Relaxed structures: amorphous SiO2/HfO2 with an oxide layer of 75% Ac and 25% Be

Each slab has the added oxide between SiO2 below and HfO2 above. Learned potentials melted, quenched and relaxed it. DFT then relaxed only its middle, for up to 12 steps.

A slab (Ac6Be2Hf24O107Si24), relaxed in r2SCAN:
163
Lattice="10.5 0 0 0 10.5 0 0 0 29" pbc="T T F"
O 4.413 2.258 5.106
O 3.94 5.146 5.156
O 2.058 3.404 5.295
O 4.41 7.723 5.41
O 5.436 10.142 5.497
O 2.868 0.084 5.567
Si 3.628 3.621 5.64
O 1.858 6.798 5.565
O 9.622 7.086 5.614
O 0.536 1.276 5.803
O 7.02 7.79 5.772
Si 4.308 0.776 5.855
Si 3.434 6.524 5.892
O 0.703 9.109 5.984
O 10.113 3.799 6.136
Si 5.616 8.594 6.061
Si 0.883 2.815 6.224
O 7.891 5.193 6.245
Si 0.564 7.515 6.242
Si 1.424 10.497 6.303
Si 8.194 6.815 6.366
Si 8.693 3.921 6.909
O 8.135 2.381 6.957
O 3.928 3.719 7.229
O 4.317 1.161 7.446
O 3.536 6.479 7.502
O 1.507 2.741 7.74
O 5.439 8.671 7.678
O 0.491 7.145 7.838
O 1.609 0.13 7.925
O 8.406 7.182 7.946
O 6.822 0.281 7.974
Si 7.302 1.797 8.241
Si 4.563 2.6 8.183
O 6.127 2.892 8.281
O 8.848 4.271 8.47
Si 1.221 1.483 8.727
Si 6.03 9.64 8.828
Si 9.74 7.282 8.885
Si 3.63 6.407 9.043
O 10.21 1.363 9.213
O 5.227 6.162 9.221
O 9.641 8.694 9.626
O 4.007 2.876 9.657
O 2.842 5.189 9.741
O 4.864 10.398 9.687
O 7.889 1.938 9.785
O 3.198 7.772 9.793
O 6.969 8.796 9.814
O 2.295 1.097 10.016
Si 8.723 4.901 10.021
O 9.771 6.124 9.976
Si 9.243 1.283 10.511
O 7.247 5.466 10.584
Si 8.366 8.923 10.615
Si 3.695 0.476 10.716
Si 3.453 4.02 10.698
Si 5.712 5.984 10.725
O 8.576 10.429 11.088
O 9.122 3.997 11.264
O 4.905 4.663 11.347
Si 3.561 7.99 11.362
O 5.067 7.261 11.568
O 3.406 9.585 11.643
O 4.381 1.404 11.842
O 10.017 1.773 11.792
O 8.378 7.891 11.828
O 2.49 3.649 11.867
Be 10.148 3.228 12.144
O 2.506 7.211 12.301
Ac 6.526 2.901 12.369
O 0.372 6.117 13.445
O 0.466 8.719 13.38
Si 1.359 7.397 13.487
O 0.015 3.531 13.579
O 6.568 0.934 13.691
Hf 8.978 8.321 13.651
O 5.009 3.287 14.178
Ac 2.583 4.484 14.17
O 7.004 8.827 14.194
Ac 4.12 0.713 14.276
O 8.95 10.319 14.338
O 7.686 3.875 14.509
Hf 9.425 4.975 14.541
Si 7.338 10.362 14.587
O 8.601 6.802 14.823
O 2.23 7.238 14.821
O 2.454 2.234 15.043
Ac 0.181 1.482 15.147
O 4.327 9.209 15.508
Hf 6.078 3.55 15.916
O 6.898 0.068 16.131
O 0.03 4.528 16.061
O 1.413 9.993 16.124
Hf 2.764 8.431 16.403
O 3.377 4.24 16.482
Ac 6.417 7.717 16.452
Be 3.002 2.643 16.566
O 6.088 5.286 16.682
O 4.567 2.046 16.945
O 9.626 0.696 17.218
O 4.22 7.177 17.18
O 7.328 2.595 17.25
O 1.749 1.981 17.527
O 1.599 6.931 17.516
Hf 7.791 0.616 17.837
O 8.935 6.339 17.783
Hf 0.258 5.423 17.876
Hf 0.896 0.055 18.12
Hf 3.844 5.42 18.086
O 7.663 9.106 18.266
O 2.55 9.33 18.385
O 2.063 4.595 18.683
O 10.131 3.816 18.907
O 5.116 4.051 18.916
Hf 4.961 2.12 18.962
O 10.468 8.986 18.99
Ac 7.77 4.209 19.265
Hf 8.748 7.73 19.269
Hf 1.407 2.83 19.36
Hf 1.74 7.793 19.382
O 6.768 1.325 19.531
O 0.239 1.203 19.71
O 3.26 1.637 19.735
O 0.037 6.549 19.783
O 7.201 6.51 19.783
O 3.327 6.597 19.755
O 1.682 2.637 21.418
O 5.184 2.635 21.416
O 8.684 2.635 21.416
O 1.683 7.888 21.426
O 5.182 7.886 21.421
O 8.688 7.884 21.424
O 1.685 0.11 21.615
O 5.186 0.109 21.613
O 8.689 0.108 21.616
O 1.685 5.362 21.618
O 5.184 5.361 21.617
O 8.687 5.359 21.616
Hf 3.436 1.224 21.901
Hf 6.938 1.222 21.9
Hf 10.437 1.224 21.902
Hf 3.435 6.476 21.909
Hf 6.936 6.473 21.907
Hf 10.435 6.476 21.91
Hf 1.684 3.888 23.004
Hf 5.185 3.886 23.002
Hf 8.685 3.886 23.002
Hf 1.685 9.14 23.008
Hf 5.186 9.139 23.005
Hf 8.688 9.138 23.006
O 3.437 2.593 23.372
O 6.935 2.594 23.37
O 10.432 2.592 23.375
O 3.434 5.034 23.432
O 6.935 5.034 23.43
O 10.435 5.033 23.432
O 3.441 7.844 23.381
O 6.933 7.845 23.375
O 10.433 7.843 23.384
O 3.435 10.286 23.428
O 6.937 10.286 23.427
O 10.438 10.285 23.431

A slab (Ac6Be2Hf24O107Si24), relaxed in r2SCAN:
163
Lattice="10.5 0 0 0 10.5 0 0 0 30" pbc="T T F"
O 0.461 9.756 5.477
O 0.655 1.933 5.583
O 9.621 7.134 5.673
O 3.019 0.403 5.91
O 9.746 4.379 5.976
Si 1.363 0.512 6.087
Si 9.87 8.713 6.171
O 8.379 9.39 6.161
Si 10.28 2.947 6.567
Si 9.252 5.818 6.62
O 5.738 10.232 6.59
O 7.651 5.815 7.026
O 3.642 8.702 7.028
Si 4.124 10.233 6.968
O 8.962 2.128 7.106
O 4.944 6.432 7.104
Si 7.14 9.61 7.218
O 2.16 6.698 7.567
O 0.056 8.493 7.624
O 1.25 0.537 7.703
Si 3.674 7.267 7.739
Si 6.43 6.566 7.818
O 0.745 3.134 7.883
O 6.796 8.162 7.881
O 10.139 5.967 7.977
Si 0.728 7.141 8.219
O 7.773 0.113 8.331
O 4.055 0.388 8.461
Si 8.644 1.46 8.557
Si 0.999 1.764 8.74
O 7.673 2.525 9.345
O 6.143 5.999 9.34
O 3.961 7.389 9.334
O 10.033 1.368 9.401
O 2.252 1.832 9.741
O 0.915 7.084 9.836
Si 3.238 0.494 9.863
O 2.376 9.73 10.22
Si 5.03 6.705 10.298
Si 7.032 2.84 10.768
O 5.408 3.085 10.932
O 4.279 0.726 11.109
O 4.343 5.527 11.142
Si 0.517 6.226 11.139
O 1.145 4.714 11.247
O 9.427 6.003 11.211
O 5.615 7.851 11.273
O 7.768 4.022 11.564
O 6.937 1.483 11.725
Be 2.103 9.471 11.685
Si 5.267 1.706 11.884
Si 8.419 5.335 12.261
O 0.654 2.292 12.392
O 0.944 7.071 12.447
O 0.919 10.11 12.415
O 3.073 3.554 12.529
Si 1.426 3.704 12.493
Si 4.027 4.867 12.547
O 7.35 6.482 12.569
Si 6.463 7.811 12.632
O 3.048 8.623 12.585
O 7.306 9.171 12.772
Si 0.316 0.862 13.128
O 9.159 0.716 13.252
O 3.102 5.968 13.339
Si 2.302 7.433 13.276
O 5.071 1.872 13.456
O 5.327 4.812 13.569
O 8.907 4.742 13.67
O 0.974 4.39 13.898
Si 8.176 10.041 13.857
O 5.553 7.516 14.004
Ac 7.449 2.757 14.477
O 0.825 0.926 14.688
Be 10.067 4.7 14.727
Si 5.414 6.01 14.733
O 7.134 0.283 14.85
O 8.963 8.953 14.773
O 2.004 7.518 14.869
Hf 2.071 5.342 15.425
Ac 4.216 1.478 15.694
O 4.144 5.827 15.731
O 0.036 5.912 15.663
O 6.694 5.953 15.714
O 2.381 3.211 15.84
O 9.759 3.419 15.84
Ac 0.466 9.007 16.118
Hf 0.714 2.124 16.339
O 5.91 3.062 16.271
Ac 6.992 8.514 16.351
O 2.211 0.406 16.97
O 9.96 0.69 17.083
O 5.426 10.208 17.13
O 1.869 5.292 17.368
O 8.864 8.941 17.706
Ac 5.518 4.986 17.803
Ac 9.691 5.41 17.883
O 0.993 2.284 18.522
O 7.492 6.544 18.5
O 4.142 1.764 18.687
O 4.02 7.008 18.692
O 0.678 7.299 18.665
Hf 9.263 0.035 18.818
Hf 2.305 0.666 18.919
O 7.481 1.058 18.91
Hf 5.563 0.234 18.98
Hf 2.298 5.923 19.136
O 9.049 3.594 19.497
O 0.751 9.979 19.452
O 3.594 4.459 19.568
O 6.158 8.958 19.685
O 3.715 9.859 19.689
O 6.1 3.718 19.876
O 0.852 4.794 19.982
Hf 7.599 7.563 20.217
Hf 7.614 2.523 20.341
Hf 0.408 2.95 20.315
Hf 4.322 8.03 20.325
O 8.987 9.123 20.319
Hf 4.269 2.87 20.401
Hf 0.305 8.17 20.398
O 9.425 1.46 20.828
O 2.327 1.847 20.767
O 9.381 6.697 20.836
O 2.347 7.226 20.82
O 5.777 1.385 20.878
O 5.84 6.743 20.912
O 0.597 2.743 22.501
O 4.094 2.744 22.498
O 7.595 2.745 22.498
O 0.599 7.996 22.494
O 4.097 7.994 22.496
O 7.599 7.996 22.495
O 0.596 0.216 22.694
O 4.096 0.217 22.691
O 7.598 0.219 22.692
O 0.593 5.467 22.695
O 4.097 5.468 22.694
O 7.594 5.467 22.693
Hf 2.345 1.331 22.982
Hf 5.847 1.332 22.98
Hf 9.348 1.333 22.983
Hf 2.345 6.581 22.978
Hf 5.846 6.583 22.979
Hf 9.344 6.581 22.981
Hf 0.595 3.995 24.084
Hf 4.095 3.995 24.083
Hf 7.593 3.995 24.083
Hf 0.596 9.243 24.082
Hf 4.096 9.245 24.08
Hf 7.597 9.246 24.08
O 2.345 7.95 24.449
O 2.346 2.7 24.455
O 5.845 2.699 24.453
O 9.347 2.7 24.455
O 2.345 5.141 24.506
O 5.845 5.141 24.507
O 9.342 5.141 24.509
O 5.848 7.951 24.451
O 9.346 7.95 24.451
O 2.346 10.391 24.508
O 5.845 10.391 24.505
O 9.345 10.392 24.51

A slab (Ac6Be2Hf24O107Si24), relaxed in r2SCAN:
163
Lattice="10.5 0 0 0 10.5 0 0 0 29" pbc="T T F"
O 3.448 8.718 5.223
O 0.634 7.739 5.377
O 6.03 9.548 5.352
O 8.596 8.468 5.711
O 4.009 0.845 5.819
Si 2.166 7.961 5.948
Si 4.506 9.771 5.934
O 7.993 0.663 5.984
O 9.42 3.087 6.102
Si 7.485 9.611 6.125
O 9.349 5.873 6.194
O 2.666 6.396 6.175
O 3.148 3.468 6.286
Si 9.773 7.464 6.267
O 10.472 0.589 6.368
Si 9.185 1.55 6.662
Si 3.411 1.947 6.881
Si 9.834 4.478 6.908
Si 2.521 4.906 6.883
O 0.948 4.583 7.056
O 1.863 9.152 7.063
Si 1.078 0.036 7.424
O 2.069 1.305 7.54
O 4.611 9.432 7.531
O 7.209 9.273 7.688
O 10.144 7.732 7.844
O 4.399 2.02 8.179
O 3.348 5.159 8.24
O 8.902 1.745 8.262
O 9.188 4.302 8.396
Si 5.838 8.989 8.486
O 0.243 10.16 8.764
O 5.655 7.423 8.874
Si 10.446 8.628 9.153
Si 9.317 2.953 9.3
O 5.655 10.266 9.543
Si 4.717 1.134 9.56
Si 3.748 4.986 9.745
O 1.314 8.086 9.8
O 0.365 3.003 9.869
O 5.346 4.994 9.862
O 3.297 6.435 10.293
Si 5.941 6.479 10.253
O 9.287 8.633 10.253
O 3.372 0.694 10.398
O 5.477 2.234 10.498
O 2.857 3.823 10.458
O 8.403 2.824 10.63
O 0.906 5.583 10.559
O 7.497 6.279 10.661
Si 1.842 6.902 10.701
Si 1.254 4.007 10.799
O 8.343 0.306 11.339
O 5.276 6.923 11.653
Si 8.859 9.309 11.658
Si 8.335 1.813 11.912
Si 3.027 0.697 11.993
Si 5.447 2.521 12.082
Si 7.95 6.732 12.186
O 2.026 7.4 12.229
O 7.65 8.386 12.239
O 1.625 1.283 12.368
O 0.958 3.746 12.361
O 9.477 6.417 12.405
Be 0.534 2.27 12.58
O 4.326 1.479 12.714
O 6.896 2.021 12.688
O 5.12 3.959 12.677
O 3.175 9.731 12.692
O 10.021 9.342 12.786
O 9.534 2.087 12.963
Hf 5.042 5.852 13.378
Si 2.795 8.313 13.356
O 7.111 6.107 13.458
Ac 0.629 5.858 13.925
O 4.271 7.826 13.918
O 3.175 5.424 14.224
Si 9.571 9.479 14.374
Ac 5.776 10.164 14.376
O 8.188 10.337 14.449
O 1.853 7.989 14.615
O 9.49 8.011 15.103
O 0.138 10.385 15.189
O 5.352 5.785 15.457
O 4.087 0.888 15.592
Ac 3.554 3.175 15.635
Ac 9.244 1.924 15.657
O 9.829 4.821 15.743
Hf 3.681 6.989 15.898
Ac 7.769 6.438 15.988
O 6.207 8.479 16.04
O 6.893 1.757 16.313
O 1.251 2.789 16.375
O 3.367 8.898 16.423
O 2.005 6.084 16.664
Be 3.56 10.435 16.721
Ac 0.879 8.83 16.986
Hf 0.501 4.917 17.42
O 2.282 0.377 17.718
O 10.014 0.449 17.84
O 4.684 3.045 17.83
O 10 6.667 17.807
O 4.494 7.038 17.892
O 9.804 3.297 18.002
Hf 5.943 8.651 17.969
O 4.725 10.452 17.975
Hf 6.133 1.513 18.098
Hf 1.039 1.938 18.3
O 7.475 7.486 18.294
O 7.229 10.172 18.467
O 2.005 3.887 18.554
O 7.704 1.968 19.292
O 7.761 5.122 19.31
O 2.387 8.661 19.337
Hf 8.912 0.14 19.464
Hf 3.698 3.36 19.549
Hf 8.938 6.798 19.5
Hf 3.38 10.45 19.55
Hf 8.814 3.576 19.73
Hf 3.642 7.13 19.656
O 2.449 1.702 19.804
O 9.667 8.763 19.868
O 4.974 1.657 19.983
O 10.238 1.733 20.02
O 4.311 5.22 20.031
O 10.275 5.191 19.963
O 4.944 8.655 19.956
O 1.534 3.47 21.578
O 6.784 3.46 21.579
O 1.536 6.958 21.573
O 6.786 6.962 21.576
O 1.536 10.461 21.577
O 6.787 10.456 21.578
O 4.259 3.459 21.772
O 9.507 3.464 21.769
O 4.261 6.959 21.769
O 9.51 6.962 21.766
O 4.26 10.459 21.769
O 9.512 10.465 21.772
Hf 0.124 1.715 22.062
Hf 5.375 1.709 22.063
Hf 0.127 5.213 22.059
Hf 5.376 5.211 22.062
Hf 0.127 8.711 22.057
Hf 5.379 8.709 22.062
Hf 2.79 3.461 23.16
Hf 8.041 3.462 23.162
Hf 2.791 6.959 23.158
Hf 8.044 6.96 23.159
Hf 2.792 10.458 23.16
Hf 8.042 10.459 23.161
O 1.498 1.717 23.531
O 6.747 1.71 23.532
O 1.499 5.217 23.535
O 6.75 5.214 23.532
O 1.5 8.71 23.529
O 6.751 8.711 23.536
O 3.938 1.708 23.585
O 9.188 1.712 23.587
O 3.941 5.21 23.586
O 9.191 5.212 23.585
O 3.94 8.709 23.586
O 9.192 8.71 23.582

A slab (Ac6Be2Hf24O107Si24), relaxed in r2SCAN:
163
Lattice="10.5 0 0 0 10.5 0 0 0 29" pbc="T T F"
O 6.463 9.793 5.098
O 0.962 0.732 5.151
O 8.982 10.395 5.159
O 8.366 7.775 5.336
O 3.79 0.089 5.379
O 9.45 2.54 5.399
O 7.145 3.904 5.479
O 9.337 5.275 5.708
Si 7.912 9.303 5.677
Si 9.97 1.032 5.759
O 4.889 5.607 5.782
O 4.597 8.189 5.826
Si 5.062 9.721 5.936
Si 2.286 0.317 6.015
O 4.737 3.018 6.022
Si 8.681 3.822 6.046
Si 5.747 4.28 6.213
Si 9.066 6.73 6.39
Si 4.341 6.861 6.687
O 0.046 7.358 6.72
O 1.889 9.407 6.727
O 2.49 1.681 6.889
O 2.732 6.909 7.032
Si 3.699 2.698 7.211
Si 1.471 7.931 7.284
O 7.829 9.237 7.31
O 9.979 0.842 7.375
O 5.452 10.163 7.475
O 8.748 3.639 7.666
O 8.011 6.479 7.65
O 3.157 4.156 7.752
O 6.177 4.528 7.764
O 5.326 6.929 7.996
O 4.516 2.015 8.43
O 0.675 4.201 8.39
Si 6.609 5.971 8.371
Si 6.807 9.943 8.365
O 7.702 0.734 8.824
O 1.211 8.19 8.844
Si 9.335 0.824 8.866
Si 9.731 3.744 8.937
Si 2.182 4.396 9.024
O 9.758 2.231 9.599
O 9.892 10.014 9.675
O 2.423 5.735 9.791
O 6.336 9.238 9.789
Si 3.913 2.092 9.928
O 6.779 5.896 9.923
O 9.259 4.888 9.966
O 3.273 0.625 10.145
O 2.616 3.123 10.07
Si 0.351 8.755 10.068
O 10.059 7.478 10.714
O 5.106 2.541 10.934
O 1.491 9.316 11.093
Si 9.67 5.913 11.182
Si 5.713 8.982 11.291
O 4.064 9.019 11.365
Si 2.861 10.16 11.38
Si 6.734 6.06 11.505
O 5.989 7.461 11.796
O 0.387 5.269 11.967
O 8.259 6.053 12.04
Ac 2.558 6.577 12.005
O 5.736 4.918 12.076
Si 5.615 3.299 12.301
O 6.259 9.963 12.453
O 2.799 0.57 12.683
O 7.092 2.799 12.756
Ac 1.412 2.914 12.847
O 4.529 2.98 13.422
O 9.683 2.467 13.475
O 2.51 4.842 13.592
O 1.747 8.069 13.589
Be 7.291 9.848 13.588
Si 8.165 2.313 13.898
O 7.774 0.721 14.162
Ac 4.59 0.796 14.483
O 7.476 8.692 14.615
Si 1.581 8.534 15.076
O 2.264 1.998 15.154
O 5.662 6.163 15.165
O 7.909 3.038 15.377
Ac 3.854 4.64 15.478
O 2.87 9.508 15.513
O 0.419 9.664 15.453
Hf 7.077 7.178 15.826
O 8.675 5.928 16.014
O 1.219 7.237 16.047
O 5.049 2.691 16.065
Be 8.194 4.405 16.153
Hf 1.771 0.573 16.344
Ac 8.644 10.258 16.327
O 6.109 0.308 16.566
O 0.089 0.972 17.38
Hf 6.414 2.406 17.351
Hf 10.34 6.728 17.383
O 7.506 4.188 17.515
O 6.526 8.183 17.506
O 3.303 0.646 17.648
O 9.055 8.145 17.87
O 3.967 4.682 18.039
O 3.712 8.402 18.081
Hf 5.163 9.747 18.079
O 8.1 1.356 18.181
O 10.091 4.903 18.192
O 5.405 1.272 18.869
O 1.205 7.086 18.864
Hf 10.44 1.09 19.328
O 1.523 2.338 19.335
Hf 8.36 4.585 19.385
O 6.734 6.097 19.369
Hf 7.721 7.891 19.432
Ac 1.764 4.721 19.527
Hf 3.228 1.281 19.565
O 6.642 3.288 19.616
Hf 5.104 4.845 19.574
Hf 2.54 8.402 19.602
O 6.604 9.625 19.611
O 1.457 10.183 19.557
Hf 7.208 1.065 19.899
O 9.338 2.875 20.134
O 9.101 6.467 20.132
O 9.081 10.269 20.147
O 3.948 3.132 20.215
O 3.853 6.384 20.202
O 3.993 9.957 20.157
O 2.671 1.242 21.793
O 7.924 1.248 21.779
O 2.672 4.731 21.8
O 7.924 4.744 21.779
O 2.674 8.23 21.793
O 7.926 8.241 21.776
O 5.195 1.244 21.977
O 10.449 1.244 21.989
O 5.197 4.742 21.982
O 10.45 4.742 21.992
O 5.198 8.24 21.973
O 10.452 8.244 21.984
Hf 4.077 2.992 22.279
Hf 9.333 2.994 22.271
Hf 4.079 6.49 22.278
Hf 9.335 6.494 22.267
Hf 4.081 9.99 22.27
Hf 9.336 9.993 22.268
Hf 1.417 1.24 23.38
Hf 6.665 1.244 23.362
Hf 1.415 4.739 23.384
Hf 6.668 4.744 23.364
Hf 1.416 8.239 23.378
Hf 6.668 8.243 23.359
O 7.955 2.997 23.736
O 7.956 6.497 23.731
O 2.708 9.985 23.741
O 7.955 9.994 23.729
O 0.265 2.991 23.808
O 2.708 2.984 23.757
O 5.516 2.993 23.798
O 0.264 6.494 23.804
O 2.707 6.488 23.752
O 5.517 6.497 23.798
O 0.265 9.991 23.805
O 5.517 9.993 23.792

A slab (Ac6Be2Hf24O107Si24), relaxed in r2SCAN:
163
Lattice="10.5 0 0 0 10.5 0 0 0 30" pbc="T T F"
O 3.967 4.629 5.475
O 3.258 1.998 5.71
O 1.226 3.705 5.766
O 4.621 7.228 5.808
Si 2.859 3.557 6.07
O 6.643 5.344 6.138
Si 5.016 5.669 6.222
O 9.648 1.973 6.539
O 9.304 4.615 6.518
O 6.356 9.007 6.472
O 3.869 9.921 6.527
O 8.404 7.239 6.576
Si 10.417 3.417 6.749
Si 4.815 8.59 6.742
O 8.76 9.915 6.699
Si 8.084 5.656 6.903
Si 3.644 0.997 6.957
Si 7.81 8.662 7.104
Si 8.967 0.831 7.487
O 5.014 1.647 7.546
O 2.965 3.715 7.681
O 4.716 5.544 7.8
O 7.546 1.38 8.045
O 2.458 1.23 8.099
O 0.539 3.223 8.268
O 4.599 8.04 8.271
O 8.011 5.58 8.531
O 2.336 6.853 8.455
Si 2.073 2.758 8.634
Si 6.07 1.26 8.693
Si 3.93 6.607 8.698
O 7.625 8.585 8.738
O 9.85 0.458 8.782
O 5.637 10.237 9.061
O 10.43 6.488 9.255
O 0.984 8.976 9.347
Si 1.232 7.376 9.53
Si 9.098 5.712 9.723
O 5.951 2.257 9.926
Si 6.632 9.22 9.857
Si 0.172 10.224 10.014
O 2.254 3.073 10.186
O 9.578 4.307 10.307
O 4.175 6.431 10.271
O 1.282 0.713 10.655
O 6.258 7.99 10.846
O 8.354 6.465 10.915
O 1.783 7.058 11.049
O 7.204 10.273 10.972
Si 1.583 2.17 11.355
Si 6.363 2.711 11.408
O 9.866 9.663 11.363
O 7.949 2.838 11.601
O 5.532 4.06 11.622
Si 3.314 6.9 11.566
Si 9.354 3.638 11.766
Si 7.285 7.184 11.831
O 0.098 2.583 11.913
O 3.709 8.3 12.287
Si 6.756 0.151 12.494
O 5.956 1.553 12.492
O 2.55 2.1 12.597
O 3.664 5.702 12.611
Si 5.174 5.085 12.803
O 6.389 6.207 12.765
O 8.187 8.114 12.822
Si 9.184 9.421 12.853
O 9.358 4.604 13.019
O 8.195 0.183 13.247
O 5.819 9.594 13.275
Si 4.483 8.724 13.68
Ac 1.619 0.582 14.122
O 10.213 9.321 14.088
O 5.211 4.318 14.202
O 4.837 7.46 14.577
O 3.588 9.726 14.577
Ac 10.489 4.617 15.094
O 0.592 7.006 15.551
O 0.393 2.19 15.743
O 3.101 1.849 15.81
Hf 4.089 3.855 15.785
Ac 6.799 6.493 15.875
Hf 10.297 8.602 16.235
O 2.299 4.604 16.291
Ac 5.085 0.379 16.44
O 8.515 4.766 16.368
Ac 2.968 7.199 16.506
O 1.258 10.011 16.483
O 4.782 5.526 16.621
O 8.333 8.492 16.609
O 5.348 2.838 16.88
O 4.913 8.649 17.128
Hf 1.456 1.495 17.24
Be 2.017 4.508 17.896
Ac 8.637 3.069 18.18
O 10.312 7.941 18.248
O 10.256 1.044 18.348
O 1.175 3.233 18.342
O 3.494 1.227 18.415
O 1.46 5.856 18.438
O 6.667 1.566 18.541
O 6.95 6.923 18.58
O 6.821 9.562 18.723
O 3.465 7.403 18.844
Hf 8.454 8.371 18.774
Hf 5.02 2.916 18.892
O 3.511 4.259 18.947
Hf 5.265 8.191 19.051
O 6.459 4.169 19.349
O 9.017 4.876 19.7
Be 1.508 3.311 19.882
Hf 0.141 6.131 19.96
O 1.603 9.932 20.029
Hf 3.107 5.932 20.148
Hf 6.958 0.499 20.183
Hf 10.416 0.46 20.231
Hf 7.198 5.732 20.239
O 8.783 9.812 20.187
Hf 3.256 0.41 20.269
O 4.898 9.743 20.292
O 8.6 1.825 20.603
O 1.638 1.955 20.64
O 1.447 4.64 20.619
O 5.223 6.731 20.608
O 8.694 7.217 20.571
O 5.085 1.874 20.654
O 1.638 7.226 20.76
O 3.392 0.726 22.319
O 6.888 0.728 22.317
O 10.387 0.726 22.314
O 3.391 5.976 22.317
O 6.885 5.977 22.319
O 10.39 5.975 22.314
O 3.393 3.253 22.51
O 6.886 3.254 22.511
O 10.391 3.251 22.509
O 3.392 8.503 22.51
O 6.888 8.505 22.509
O 10.389 8.503 22.509
Hf 1.642 2.137 22.797
Hf 5.139 2.136 22.801
Hf 8.638 2.138 22.799
Hf 1.64 7.389 22.796
Hf 5.14 7.386 22.8
Hf 8.639 7.388 22.799
Hf 3.391 4.723 23.901
Hf 6.888 4.722 23.903
Hf 10.391 4.723 23.898
Hf 3.392 9.972 23.901
Hf 6.89 9.974 23.901
Hf 10.39 9.976 23.899
O 1.636 0.769 24.271
O 5.143 0.767 24.277
O 8.642 0.767 24.274
O 1.643 3.575 24.325
O 5.138 3.573 24.332
O 8.639 3.573 24.325
O 1.637 6.017 24.268
O 5.139 6.016 24.275
O 8.641 6.014 24.269
O 1.642 8.827 24.323
O 5.14 8.824 24.328
O 8.639 8.825 24.325

A slab (Ac6Be2Hf24O107Si24), relaxed in r2SCAN:
163
Lattice="10.5 0 0 0 10.5 0 0 0 30" pbc="T T F"
O 2.502 4.258 5.395
O 5.231 5.897 5.617
O 10.445 3.09 5.813
Si 3.899 4.96 6.044
O 7.493 2.953 6.239
O 7.966 6.501 6.274
Si 1.437 3.488 6.408
O 4.702 3.563 6.372
Si 9.06 3.06 6.753
Si 6.396 6.218 6.761
O 0.376 6.528 6.786
O 3.147 6.063 7.017
O 2.119 2.193 7.072
Si 6.14 3.351 7.121
Si 9.309 6.097 7.156
O 9.16 4.525 7.398
O 5.918 7.503 7.617
O 6.425 4.864 7.698
Si 1.668 5.991 7.707
O 9.197 1.808 7.787
O 1.319 4.409 7.768
O 5.834 2.175 8.191
O 3.481 0.656 8.437
O 5.696 10.062 8.355
Si 2.323 1.757 8.624
O 9.209 6.753 8.605
Si 6.169 8.598 8.776
Si 5.029 0.92 8.855
O 7.749 8.847 8.967
O 0.892 1.212 9.146
O 1.892 6.64 9.187
Si 9.854 1.72 9.269
O 3.019 2.898 9.572
Si 8.879 7.921 9.636
O 9.907 3.232 9.812
O 5.421 7.92 10.03
O 10.103 8.925 9.971
O 9.182 0.812 10.39
O 5.021 1.322 10.423
Si 4.182 2.699 10.692
O 5.219 3.942 10.698
O 7.882 4.57 10.735
O 10.438 5.611 10.724
Si 1.378 6.393 10.783
Si 9.487 4.31 10.91
O 8.339 7.352 11.064
Si 9.883 10.057 11.132
Si 6.476 4.55 11.524
Si 5.394 7.546 11.595
O 2.314 5.425 11.729
O 1.207 7.716 11.718
O 6.085 6.065 11.97
O 0.733 10.261 12.01
O 3.4 2.432 12.066
O 3.991 7.549 12.248
O 8.767 9.636 12.216
O 6.38 8.65 12.304
O 9.71 3.65 12.375
Si 7.97 8.249 12.375
O 6.63 3.691 12.894
Si 1.276 8.903 12.867
Si 2.337 5.41 13.37
Si 3.524 2.733 13.613
O 2.66 9.299 13.571
Be 3.604 8.016 13.672
O 3.54 4.367 13.825
O 8.096 7.642 13.829
Si 9.981 4.121 13.896
O 0.946 4.79 13.935
O 7.319 1.175 13.963
Si 6.608 2.565 14.104
O 0.215 8.729 14.091
O 2.548 6.749 14.221
O 4.957 2.268 14.288
O 8.877 5.153 14.49
O 2.441 2.047 14.559
Ac 6.333 5.961 14.945
O 4.73 7.991 14.898
O 9.749 2.937 14.988
Ac 0.349 0.618 15.118
Ac 6.59 9.653 15.147
O 7.009 3.435 15.418
Be 8.534 3.908 15.665
Ac 9.706 7.241 15.845
O 7.419 7.517 16.274
O 8.769 10.146 16.517
Ac 3.77 2.409 16.648
Ac 3.019 7.467 16.554
O 1.342 9.287 16.882
O 5.311 0.365 17.003
O 8.649 4.771 16.984
O 1.496 1.466 17.107
O 4.78 5.409 17.079
O 1.351 5.711 17.155
Hf 1.626 0.039 18.406
Hf 8.54 9.834 18.396
O 9.804 8.254 18.491
O 3.464 1.134 18.656
O 6.604 3.45 18.695
O 10.325 3.358 18.739
O 6.631 8.813 18.679
O 3.411 9.072 18.715
O 3.23 3.883 18.826
Hf 8.504 4.502 18.846
Hf 1.279 4.857 18.866
Hf 5.173 4.941 18.924
Hf 5.167 10.341 18.9
O 10.073 0.489 19.131
O 7.202 0.717 19.3
O 7.089 5.886 19.46
O 9.933 5.718 19.683
O 1.828 6.576 19.792
O 4.701 6.597 19.928
Hf 10.348 7.593 20.242
Hf 10.437 2.153 20.318
Hf 3.261 2.361 20.312
Hf 6.622 7.654 20.276
O 1.661 1.114 20.368
Hf 6.628 2.289 20.357
Hf 3.21 7.913 20.352
O 4.967 1.149 20.53
O 8.51 3.198 20.701
O 1.47 3.607 20.804
O 5.007 3.694 20.789
O 8.482 8.529 20.764
O 1.411 8.875 20.789
O 5.038 8.939 20.833
O 3.235 2.384 22.452
O 6.737 2.387 22.451
O 10.238 2.384 22.451
O 3.236 7.635 22.454
O 6.74 7.636 22.454
O 10.239 7.635 22.453
O 3.242 4.911 22.648
O 6.742 4.913 22.645
O 10.243 4.912 22.648
O 3.241 10.16 22.648
O 6.742 10.162 22.645
O 10.241 10.16 22.647
Hf 1.491 3.796 22.938
Hf 4.992 3.797 22.935
Hf 8.492 3.798 22.935
Hf 1.491 9.047 22.939
Hf 4.991 9.048 22.937
Hf 8.491 9.048 22.938
Hf 3.242 1.133 24.036
Hf 6.742 1.134 24.034
Hf 10.242 1.133 24.035
Hf 3.244 6.381 24.038
Hf 6.743 6.382 24.037
Hf 10.243 6.383 24.038
O 1.488 2.426 24.41
O 4.989 2.427 24.407
O 8.489 2.427 24.407
O 1.488 7.676 24.413
O 4.989 7.677 24.409
O 8.491 7.677 24.411
O 1.494 5.234 24.463
O 4.994 5.236 24.461
O 8.493 5.236 24.461
O 1.492 10.485 24.462
O 4.993 10.486 24.461
O 8.491 10.486 24.461
